Relaxed structures from a DFT study of the aqueous cleavage of the Si-Si bond of Si(SiH3)F2-SiH3 (a cluster model of silicon) by acid hydrolysis with H3O⁺; 3 further explicit waters

They can include metastable forms and fragments. Learned potentials proposed many of the starting structures.

The reactants' complex (2 F, 15 H, 4 O and 3 Si atoms, charge +1, singlet), relaxed in B3LYP-D4 in a continuum of water:
24
pbc="F F F"
F 3.127 -1.769 -0.09
Si 2.043 -0.544 -0.139
F 1.221 -0.916 -1.506
Si 0.657 -0.84 1.748
Si 3.272 1.44 -0.467
O -2.222 0.301 -0.691
O -1.464 -1.932 -1.692
O -3.205 -0.045 1.66
O 0.034 1.595 -0.474
H 1.444 -1.546 2.792
H 0.213 0.474 2.269
H -0.522 -1.66 1.377
H 2.9 2.053 -1.767
H 4.724 1.127 -0.465
H 2.972 2.382 0.639
H -1.961 -0.605 -1.101
H -1.366 0.838 -0.591
H -2.616 0.142 0.241
H -1.796 -2.091 -2.59
H -0.502 -1.813 -1.791
H -2.936 -0.894 2.046
H -4.176 -0.063 1.661
H 0.163 2.098 -1.296
H -0.004 2.267 0.227

The products' complex (2 F, 15 H, 4 O and 3 Si atoms, charge +1, singlet), relaxed in B3LYP-D4 in a continuum of water:
24
pbc="F F F"
F -2.955 -1.996 0.156
Si -2.025 -0.907 -0.594
F -1.531 -1.716 -1.902
Si -3.242 1.011 -1.128
Si 1.602 0.637 -1.986
O 1.395 -1.991 1.003
O -0.75 -0.554 0.333
O 2.227 0.158 2.229
O 0.238 1.542 1.771
H -4.387 0.63 -1.989
H -2.349 1.955 -1.84
H -3.726 1.614 0.137
H 0.207 0.811 -2.456
H 1.852 -0.791 -1.674
H 1.827 1.461 -0.775
H 1.989 -0.729 1.798
H 1.925 -2.264 0.235
H 1.267 -2.792 1.538
H -0.006 -1.182 0.553
H 2.535 1.074 -3.055
H 1.378 0.815 2.063
H 2.329 0.006 3.186
H -0.266 0.914 1.197
H 0.466 2.294 1.2

An intermediate (2 F, 15 H, 4 O and 3 Si atoms, charge +1, singlet), relaxed in B3LYP-D4 in a continuum of water:
24
pbc="F F F"
F 0.463 1.717 2.609
Si 0.815 0.777 1.207
F 1.149 -0.129 -0.397
Si -0.268 -1.166 1.98
Si 3.139 1.127 1.259
O -2.347 -1.039 -1.675
O -1.327 1.378 -1.87
O 0.085 -1.837 -1.833
O -0.131 1.834 0.233
H 0.586 -2.373 1.794
H -0.65 -1.096 3.417
H -1.514 -1.391 1.192
H 3.601 1.926 2.427
H 3.855 -0.18 1.299
H 3.582 1.832 0.022
H -2.987 -1.323 -2.35
H -2.749 -1.244 -0.812
H -0.917 -1.628 -1.796
H -1.807 0.493 -1.799
H -1.996 2.074 -2.003
H 0.229 -2.725 -1.456
H 0.554 -1.146 -1.229
H -0.799 1.571 -0.945
H -0.565 2.547 0.729
